Relaxed surfaces of HfY13Ge7Se7 (C2)

Miller indices refer to the conventional cell with roughly a = 18.3 Å, b = 11.7 Å, c = 12.9 Å, beta = 98.1°. A slab's termination, or an adsorbate's site, needn't be the most stable one. Unless it was free, the lattice is the bulk crystal's, which may come from another functional.

A (010) slab (28 Ge, 4 Hf, 28 Se and 52 Y atoms), relaxed in RPBE with the first 56 atoms held:
112
Lattice="13.0688 0 0 2.6103 18.299 0 0 0 24.4193" pbc="T T F"
Y 0 0 10.601
Ge 6.534 0 10.61
Y 7.843 2.631 10.633
Y 2.599 5.24 10.625
Y 10.446 7.84 10.62
Y 5.233 10.459 10.62
Y 13.08 13.059 10.625
Y 7.836 15.668 10.633
Y 3.907 1.317 10.737
Se 10.462 1.313 10.678
Ge 1.3 2.615 10.668
Se 5.226 3.941 10.686
Y 11.76 3.945 10.733
Ge 9.129 5.24 10.677
Y 6.505 6.581 10.742
Se 13.105 6.634 10.691
Ge 3.818 7.898 10.697
Ge 11.861 10.401 10.697
Se 2.574 11.665 10.691
Y 9.174 11.718 10.742
Ge 6.55 13.059 10.677
Y 3.919 14.354 10.733
Se 10.453 14.358 10.686
Ge 14.379 15.684 10.668
Se 5.217 16.986 10.678
Y 11.772 16.982 10.737
Se 7.84 9.15 10.763
Hf 1.305 9.15 10.864
Y 6.534 0 13.555
Ge 3.934 1.319 13.629
Y 1.304 2.608 13.571
Se 7.851 2.611 13.634
Ge 11.763 3.921 13.629
Se 2.609 5.237 13.633
Y 9.154 5.237 13.576
Ge 6.582 6.641 13.646
Y 3.934 7.85 13.588
Se 10.36 7.888 13.641
Ge 1.305 9.15 13.563
Se 5.319 10.411 13.641
Y 11.745 10.449 13.588
Ge 9.097 11.658 13.646
Y 6.525 13.062 13.576
Se 13.07 13.063 13.633
Ge 3.916 14.378 13.629
Se 7.828 15.688 13.634
Y 14.375 15.691 13.571
Ge 11.745 16.98 13.629
Se 0 0 13.716
Y 10.476 1.287 13.693
Y 5.248 3.958 13.691
Y 13.045 6.53 13.686
Y 2.634 11.769 13.686
Y 10.431 14.341 13.691
Y 5.203 17.012 13.693
Hf 7.84 9.15 13.819
Ge 0 0 7.604
Se 4.025 1.256 7.645
Ge 7.776 2.494 7.635
Se 11.755 3.911 7.616
Ge 2.61 5.228 7.623
Se 6.52 6.53 7.634
Ge 10.445 7.827 7.631
Ge 5.234 10.472 7.631
Se 9.159 11.769 7.634
Ge 13.069 13.071 7.623
Se 3.924 14.388 7.616
Ge 7.903 15.805 7.635
Se 11.654 17.043 7.645
Y 10.443 1.29 7.826
Y 1.318 2.607 7.841
Y 5.217 3.904 7.832
Y 13.063 6.537 7.831
Se 1.305 9.15 7.76
Y 2.616 11.762 7.831
Y 10.462 14.395 7.832
Y 14.361 15.692 7.841
Y 5.236 17.009 7.826
Y 9.123 5.191 7.854
Y 3.904 7.859 7.865
Y 7.84 9.15 7.86
Y 11.775 10.44 7.865
Y 6.556 13.108 7.854
Hf 6.534 0 8.012
Hf 0 0 16.354
Y 3.908 1.314 16.449
Y 1.305 9.15 16.415
Y 11.771 16.985 16.449
Y 7.881 2.59 16.486
Y 11.786 3.9 16.453
Y 2.617 5.204 16.481
Y 6.535 6.517 16.464
Y 10.474 7.832 16.48
Y 5.205 10.467 16.48
Y 9.144 11.782 16.464
Y 13.062 13.095 16.481
Y 3.893 14.399 16.453
Y 7.798 15.709 16.486
Ge 7.84 9.15 16.555
Se 6.534 0 16.706
Ge 10.593 1.236 16.703
Se 1.26 2.506 16.672
Ge 5.244 3.911 16.686
Se 9.16 5.22 16.718
Ge 13.076 6.532 16.674
Se 3.917 7.837 16.694
Se 11.762 10.462 16.694
Ge 2.603 11.767 16.674
Se 6.52 13.079 16.718
Ge 10.435 14.388 16.686
Se 14.419 15.793 16.672
Ge 5.086 17.063 16.703

A (010) slab (28 Ge, 4 Hf, 28 Se and 52 Y atoms), relaxed in RPBE with the first 56 atoms held:
112
Lattice="13.0688 0 0 2.6103 18.299 0 0 0 24.4193" pbc="T T F"
Ge 0 0 6.354
Se 4.025 1.256 6.395
Ge 7.776 2.494 6.385
Se 11.755 3.911 6.366
Ge 2.61 5.228 6.373
Se 6.52 6.53 6.384
Ge 10.445 7.827 6.381
Ge 5.234 10.472 6.381
Se 9.159 11.769 6.384
Ge 13.069 13.071 6.373
Se 3.924 14.388 6.366
Ge 7.903 15.805 6.385
Se 11.654 17.043 6.395
Se 1.305 9.15 6.51
Y 10.443 1.29 6.576
Y 1.318 2.607 6.591
Y 5.217 3.904 6.582
Y 9.123 5.191 6.604
Y 13.063 6.537 6.581
Y 3.904 7.859 6.615
Y 7.84 9.15 6.61
Y 11.775 10.44 6.615
Y 2.616 11.762 6.581
Y 6.556 13.108 6.604
Y 10.462 14.395 6.582
Y 14.361 15.692 6.591
Y 5.236 17.009 6.576
Hf 6.534 0 6.762
Y 0 0 9.351
Ge 6.534 0 9.36
Se 10.462 1.313 9.428
Ge 1.3 2.615 9.418
Y 7.843 2.631 9.383
Se 5.226 3.941 9.436
Y 2.599 5.24 9.375
Ge 9.129 5.24 9.427
Se 13.105 6.634 9.441
Y 10.446 7.84 9.37
Ge 3.818 7.898 9.447
Ge 11.861 10.401 9.447
Y 5.233 10.459 9.37
Se 2.574 11.665 9.441
Ge 6.55 13.059 9.427
Y 13.08 13.059 9.375
Se 10.453 14.358 9.436
Y 7.836 15.668 9.383
Ge 14.379 15.684 9.418
Se 5.217 16.986 9.428
Y 3.907 1.317 9.487
Y 11.76 3.945 9.483
Y 6.505 6.581 9.492
Se 7.84 9.15 9.513
Y 9.174 11.718 9.492
Y 3.919 14.354 9.483
Y 11.772 16.982 9.487
Hf 1.305 9.15 9.614
Y 6.534 0 12.301
Ge 3.937 1.322 12.342
Y 1.312 2.623 12.315
Ge 11.759 3.923 12.342
Y 9.155 5.238 12.328
Y 3.934 7.849 12.342
Ge 1.305 9.15 12.287
Y 11.745 10.45 12.342
Y 6.524 13.061 12.328
Ge 3.92 14.376 12.342
Y 14.367 15.676 12.315
Ge 11.742 16.977 12.342
Se 0 0 12.364
Y 10.453 1.297 12.44
Se 7.847 2.617 12.365
Se 2.614 5.242 12.361
Ge 6.582 6.637 12.367
Se 10.366 7.886 12.362
Se 5.313 10.413 12.362
Ge 9.097 11.662 12.367
Se 13.065 13.057 12.361
Se 7.832 15.682 12.365
Y 5.226 17.002 12.44
Y 5.249 3.958 12.465
Y 13.046 6.528 12.458
Y 2.633 11.771 12.458
Y 10.43 14.341 12.465
Hf 7.84 9.15 12.584
Hf 0 0 15.024
Y 1.305 9.15 15.148
Y 3.907 1.313 15.171
Y 7.882 2.589 15.223
Y 11.786 3.898 15.175
Y 2.617 5.204 15.217
Y 6.535 6.518 15.195
Y 10.474 7.832 15.211
Y 5.205 10.467 15.211
Y 9.144 11.782 15.195
Y 13.062 13.095 15.217
Y 3.893 14.401 15.175
Y 7.797 15.71 15.223
Y 11.772 16.986 15.171
Ge 7.84 9.15 15.306
Se 6.534 0 15.441
Ge 10.596 1.235 15.427
Se 1.259 2.502 15.39
Ge 5.244 3.91 15.441
Ge 13.076 6.531 15.426
Se 3.917 7.837 15.434
Se 11.762 10.462 15.434
Ge 2.603 11.768 15.426
Ge 10.435 14.389 15.441
Se 14.42 15.797 15.39
Ge 5.083 17.064 15.427
Se 9.161 5.22 15.455
Se 6.518 13.079 15.455

A (010) slab with H added as an adsorbate (28 Ge, 1 H, 4 Hf, 28 Se and 52 Y atoms), relaxed in RPBE with the first 56 atoms held:
113
Lattice="13.0688 0 0 2.6103 18.299 0 0 0 24.4193" pbc="T T F"
Ge 0 0 6.354
Se 4.025 1.256 6.395
Ge 7.776 2.494 6.385
Se 11.755 3.911 6.366
Ge 2.61 5.228 6.373
Se 6.52 6.53 6.384
Ge 10.445 7.827 6.381
Ge 5.234 10.472 6.381
Se 9.159 11.769 6.384
Ge 13.069 13.071 6.373
Se 3.924 14.388 6.366
Ge 7.903 15.805 6.385
Se 11.654 17.043 6.395
Se 1.305 9.15 6.51
Y 10.443 1.29 6.576
Y 1.318 2.607 6.591
Y 5.217 3.904 6.582
Y 9.123 5.191 6.604
Y 13.063 6.537 6.581
Y 3.904 7.859 6.615
Y 7.84 9.15 6.61
Y 11.775 10.44 6.615
Y 2.616 11.762 6.581
Y 6.556 13.108 6.604
Y 10.462 14.395 6.582
Y 14.361 15.692 6.591
Y 5.236 17.009 6.576
Hf 6.534 0 6.762
Y 0 0 9.351
Ge 6.534 0 9.36
Se 10.462 1.313 9.428
Ge 1.3 2.615 9.418
Y 7.843 2.631 9.383
Se 5.226 3.941 9.436
Y 2.599 5.24 9.375
Ge 9.129 5.24 9.427
Se 13.105 6.634 9.441
Y 10.446 7.84 9.37
Ge 3.818 7.898 9.447
Ge 11.861 10.401 9.447
Y 5.233 10.459 9.37
Se 2.574 11.665 9.441
Ge 6.55 13.059 9.427
Y 13.08 13.059 9.375
Se 10.453 14.358 9.436
Y 7.836 15.668 9.383
Ge 14.379 15.684 9.418
Se 5.217 16.986 9.428
Y 3.907 1.317 9.487
Y 11.76 3.945 9.483
Y 6.505 6.581 9.492
Se 7.84 9.15 9.513
Y 9.174 11.718 9.492
Y 3.919 14.354 9.483
Y 11.772 16.982 9.487
Hf 1.305 9.15 9.614
Y 6.534 0 12.305
Ge 3.935 1.322 12.344
Y 1.301 2.6 12.324
Ge 11.761 3.922 12.345
Y 9.156 5.235 12.33
Y 3.934 7.848 12.342
Ge 1.305 9.15 12.286
Y 11.745 10.452 12.342
Y 6.523 13.064 12.33
Ge 3.918 14.377 12.345
Y 14.378 15.7 12.324
Ge 11.744 16.978 12.344
Se 0 0.001 12.379
Se 7.85 2.615 12.358
Se 2.611 5.238 12.368
Ge 6.582 6.638 12.365
Se 10.365 7.886 12.365
Se 5.314 10.413 12.365
Ge 9.097 11.662 12.365
Se 13.068 13.062 12.368
Se 7.828 15.684 12.358
Y 10.482 1.283 12.455
Y 5.249 3.955 12.466
Y 13.046 6.527 12.457
Y 2.633 11.773 12.457
Y 10.429 14.345 12.466
Y 5.197 17.017 12.455
Hf 7.839 9.15 12.582
Y 1.305 9.15 15.147
Y 3.913 1.309 15.181
Y 7.885 2.588 15.218
Y 11.777 3.903 15.185
Y 2.616 5.204 15.226
Y 6.533 6.519 15.194
Y 10.474 7.833 15.215
Y 5.205 10.467 15.215
Y 9.146 11.78 15.194
Y 13.063 13.096 15.226
Y 3.902 14.397 15.185
Y 7.792 15.712 15.219
Y 11.767 16.99 15.181
Ge 7.839 9.15 15.304
Hf 0 0.002 15.359
Se 6.535 0 15.435
Ge 10.537 1.266 15.422
Se 1.275 2.537 15.412
Ge 5.24 3.914 15.432
Ge 13.074 6.534 15.421
Se 3.917 7.84 15.437
Se 11.762 10.46 15.437
Ge 2.605 11.765 15.421
Ge 10.439 14.385 15.432
Se 14.404 15.762 15.412
Ge 5.143 17.033 15.423
Se 9.157 5.227 15.452
Se 6.522 13.072 15.452
H 13.061 0.005 17.202

A (010) slab with H added as an adsorbate (28 Ge, 1 H, 4 Hf, 28 Se and 52 Y atoms), relaxed in RPBE with the first 56 atoms held:
113
Lattice="13.0688 0 0 2.6103 18.299 0 0 0 24.4193" pbc="T T F"
Ge 0 0 6.354
Se 4.025 1.256 6.395
Ge 7.776 2.494 6.385
Se 11.755 3.911 6.366
Ge 2.61 5.228 6.373
Se 6.52 6.53 6.384
Ge 10.445 7.827 6.381
Ge 5.234 10.472 6.381
Se 9.159 11.769 6.384
Ge 13.069 13.071 6.373
Se 3.924 14.388 6.366
Ge 7.903 15.805 6.385
Se 11.654 17.043 6.395
Se 1.305 9.15 6.51
Y 10.443 1.29 6.576
Y 1.318 2.607 6.591
Y 5.217 3.904 6.582
Y 9.123 5.191 6.604
Y 13.063 6.537 6.581
Y 3.904 7.859 6.615
Y 7.84 9.15 6.61
Y 11.775 10.44 6.615
Y 2.616 11.762 6.581
Y 6.556 13.108 6.604
Y 10.462 14.395 6.582
Y 14.361 15.692 6.591
Y 5.236 17.009 6.576
Hf 6.534 0 6.762
Y 0 0 9.351
Ge 6.534 0 9.36
Se 10.462 1.313 9.428
Ge 1.3 2.615 9.418
Y 7.843 2.631 9.383
Se 5.226 3.941 9.436
Y 2.599 5.24 9.375
Ge 9.129 5.24 9.427
Se 13.105 6.634 9.441
Y 10.446 7.84 9.37
Ge 3.818 7.898 9.447
Ge 11.861 10.401 9.447
Y 5.233 10.459 9.37
Se 2.574 11.665 9.441
Ge 6.55 13.059 9.427
Y 13.08 13.059 9.375
Se 10.453 14.358 9.436
Y 7.836 15.668 9.383
Ge 14.379 15.684 9.418
Se 5.217 16.986 9.428
Y 3.907 1.317 9.487
Y 11.76 3.945 9.483
Y 6.505 6.581 9.492
Se 7.84 9.15 9.513
Y 9.174 11.718 9.492
Y 3.919 14.354 9.483
Y 11.772 16.982 9.487
Hf 1.305 9.15 9.614
Y 6.535 0.005 12.311
Y 1.308 2.62 12.318
Ge 11.759 3.92 12.345
Y 9.159 5.233 12.327
Y 3.932 7.848 12.34
Ge 14.371 9.147 12.287
Y 11.744 10.448 12.342
Y 6.523 13.061 12.33
Ge 3.921 14.374 12.343
Y 14.367 15.674 12.316
Ge 11.742 16.976 12.342
Ge 3.944 1.338 12.364
Y 10.458 1.291 12.441
Se 7.842 2.623 12.371
Y 5.248 3.987 12.416
Se 2.611 5.24 12.36
Ge 6.581 6.633 12.367
Se 10.364 7.883 12.364
Se 5.313 10.412 12.359
Ge 9.096 11.66 12.367
Se 13.064 13.053 12.361
Se 7.833 15.683 12.363
Y 5.224 16.999 12.442
Se 2.613 18.293 12.354
Y 13.042 6.53 12.458
Y 2.632 11.769 12.457
Y 10.429 14.338 12.467
Hf 7.843 9.156 12.583
Hf 2.624 18.277 15.012
Y 14.366 9.146 15.142
Y 3.848 1.233 15.178
Y 7.991 2.531 15.219
Y 11.789 3.89 15.173
Y 2.608 5.208 15.204
Y 6.531 6.512 15.175
Y 10.475 7.824 15.211
Y 5.206 10.466 15.206
Y 9.141 11.773 15.194
Y 13.061 13.089 15.218
Y 3.887 14.382 15.171
Y 7.796 15.698 15.22
Y 11.774 16.974 15.168
Ge 7.837 9.136 15.31
Se 6.533 -0.001 15.425
Se 1.257 2.498 15.374
Ge 5.265 3.793 15.443
Se 9.156 5.21 15.444
Ge 13.081 6.518 15.437
Se 3.91 7.846 15.399
Se 11.756 10.455 15.43
Ge 2.597 11.754 15.432
Se 6.518 13.069 15.448
Ge 10.433 14.383 15.447
Se 14.416 15.78 15.373
Ge 10.619 1.218 15.461
Ge 5.07 17.024 15.462
H 4.895 5.122 16.374
